Relaxed structures: Fm-3m PbF2(110) on I4/mmm SnF4(001)

2 cells of PbF2(110) on 3 of SnF4(001), with [1-10] along [100]; the film is strained by +3.5% and −2.5% in the plane and −0.4% along its normal. The learned potential PET-MAD placed the film on the substrate, for up to three pairs of terminations. DFT then relaxed up to 6 Å on each side of the interface, with the rest of the substrate held and the rest of the film rigid, and the same atoms of each slab alone.

The interface (96 F, 18 Pb and 15 Sn atoms), relaxed in r2SCAN+rVV10:
129
Lattice="4.0647 0 0 0 12.1941 0 0 0 51.2" pbc="T T F"
F 4.053 0 6.502
F 4.053 4.065 6.502
F 4.053 8.13 6.502
F 4.063 2.03 8.364
F 2.028 4.061 8.365
Sn 4.061 4.061 8.379
F 4.063 6.095 8.364
F 2.028 8.126 8.365
Sn 4.061 8.126 8.379
F 4.063 10.159 8.364
F 2.028 12.191 8.365
Sn 4.061 12.19 8.379
F 4.061 0.003 10.27
F 4.061 4.067 10.27
F 4.061 8.132 10.27
F 2.03 2.034 10.403
F 2.03 6.099 10.403
F 2.03 10.163 10.403
F 2.032 0 12.294
F 0 2.032 12.294
Sn 2.032 2.032 12.294
F 2.032 4.065 12.294
F 0 6.097 12.294
Sn 2.032 6.097 12.294
F 2.032 8.129 12.294
F 0 10.162 12.294
Sn 2.032 10.162 12.294
F 0 0 14.197
F 2.032 2.032 14.194
F 0 4.065 14.197
F 2.032 6.097 14.194
F 0 8.129 14.197
F 2.032 10.162 14.194
Sn 0 0 16.097
F 2.032 0 16.097
F 0 2.032 16.097
Sn 0 4.065 16.097
F 2.032 4.065 16.097
F 0 6.097 16.097
Sn 0 8.129 16.097
F 2.032 8.129 16.097
F 0 10.162 16.097
F 0 0 17.997
F 2.032 2.032 18
F 0 4.065 17.997
F 2.032 6.097 18
F 0 8.129 17.997
F 2.032 10.162 18
F 2.032 0 19.9
F 0 2.032 19.9
Sn 2.032 2.032 19.9
F 2.032 4.065 19.9
F 0 6.097 19.9
Sn 2.032 6.097 19.9
F 2.032 8.129 19.9
F 0 10.162 19.9
Sn 2.032 10.162 19.9
F 2.032 2.025 21.796
F 2.031 6.103 21.791
F 2.03 10.167 21.792
F 4.061 12.193 21.801
F 4.062 4.068 21.854
F 4.059 8.142 21.871
Sn 4.06 0 23.69
Sn 4.063 4.07 23.745
F 2.028 12.19 23.743
F 4.061 2.036 23.766
F 2.03 4.063 23.777
F 4.064 6.099 23.769
F 2.034 8.14 23.783
Sn 4.064 8.133 23.76
F 4.063 10.164 23.773
F 4.064 4.102 25.622
F 4.063 8.101 25.639
F 4.061 12.187 25.573
F 2.045 1.031 28.302
F 2.049 4.246 28.297
Pb 0.015 5.687 28.256
F 2.048 7.114 28.318
F 2.042 10.318 28.308
Pb 0.012 11.769 28.33
Pb 2.052 2.646 30.115
F 0.02 4.258 30.147
Pb 2.051 8.716 30.12
F 0.019 1.043 30.2
F 0.021 7.112 30.166
F 0.019 10.311 30.207
F 2.043 1.112 32.322
F 2.052 4.146 32.309
Pb 0.018 5.68 32.331
F 2.05 7.21 32.312
F 2.042 10.255 32.334
Pb 0.01 11.78 32.347
F 0.015 1.096 34.368
Pb 2.047 2.632 34.369
F 0.014 4.168 34.369
F 0.015 7.193 34.368
Pb 2.047 8.729 34.369
F 0.014 10.266 34.369
F 2.046 1.12 36.444
F 2.047 4.145 36.443
Pb 0.015 5.681 36.443
F 2.046 7.217 36.444
F 2.047 10.242 36.443
Pb 0.015 11.778 36.443
F 0.015 1.096 38.518
Pb 2.047 2.632 38.518
F 0.014 4.168 38.518
F 0.015 7.193 38.518
Pb 2.047 8.729 38.518
F 0.014 10.266 38.518
F 2.046 1.11 40.59
F 2.049 4.154 40.591
Pb 0.011 5.683 40.567
F 2.046 7.207 40.59
F 2.049 10.251 40.591
Pb 0.011 11.78 40.567
F 0.013 1.018 42.755
Pb 2.044 2.635 42.804
F 0.01 4.249 42.758
F 0.013 7.115 42.755
Pb 2.044 8.732 42.804
F 0.01 10.346 42.758
F 2.046 1.025 44.62
F 2.045 4.234 44.629
F 2.046 7.122 44.62
F 2.045 10.331 44.629
Pb 0.004 5.682 44.66
Pb 0.004 11.779 44.66

The strained slab of Fm-3m PbF2(110) alone (36 F and 18 Pb atoms), relaxed in r2SCAN+rVV10:
54
Lattice="4.0647 0 0 0 12.1941 0 0 0 30.24" pbc="T T F"
Pb 0.024 5.689 6.942
Pb 0.018 11.781 6.935
F 2.049 1.02 6.974
F 2.058 4.239 6.966
F 2.062 7.13 6.977
F 2.06 10.342 6.966
F 0.027 1.026 8.816
Pb 2.053 2.64 8.778
F 0.017 4.255 8.819
F 0.03 7.114 8.818
Pb 2.057 8.734 8.783
F 0.016 10.353 8.823
F 2.041 1.118 10.965
F 2.047 4.152 10.982
Pb 0.013 5.688 11.011
F 2.046 7.218 10.984
F 2.054 10.262 10.984
Pb 0.015 11.794 11.004
F 0.021 1.095 13.045
Pb 2.053 2.631 13.045
F 0.019 4.167 13.045
F 0.021 7.192 13.045
Pb 2.053 8.728 13.045
F 0.019 10.264 13.045
F 2.052 1.119 15.12
F 2.053 4.143 15.119
Pb 0.02 5.68 15.12
F 2.052 7.216 15.12
F 2.053 10.24 15.119
Pb 0.02 11.777 15.12
F 0.021 1.095 17.194
Pb 2.053 2.631 17.194
F 0.019 4.167 17.194
F 0.021 7.192 17.194
Pb 2.053 8.728 17.194
F 0.019 10.264 17.194
Pb 0.016 5.682 19.243
Pb 0.016 11.779 19.243
F 2.051 1.109 19.266
F 2.055 4.153 19.267
F 2.051 7.206 19.266
F 2.055 10.25 19.267
F 0.019 1.017 21.431
F 0.016 4.247 21.434
F 0.019 7.114 21.431
F 0.016 10.345 21.434
Pb 2.049 2.634 21.48
Pb 2.049 8.731 21.48
F 2.052 1.023 23.297
F 2.05 4.233 23.305
Pb 0.009 5.681 23.336
F 2.052 7.12 23.297
F 2.05 10.33 23.305
Pb 0.009 11.778 23.336
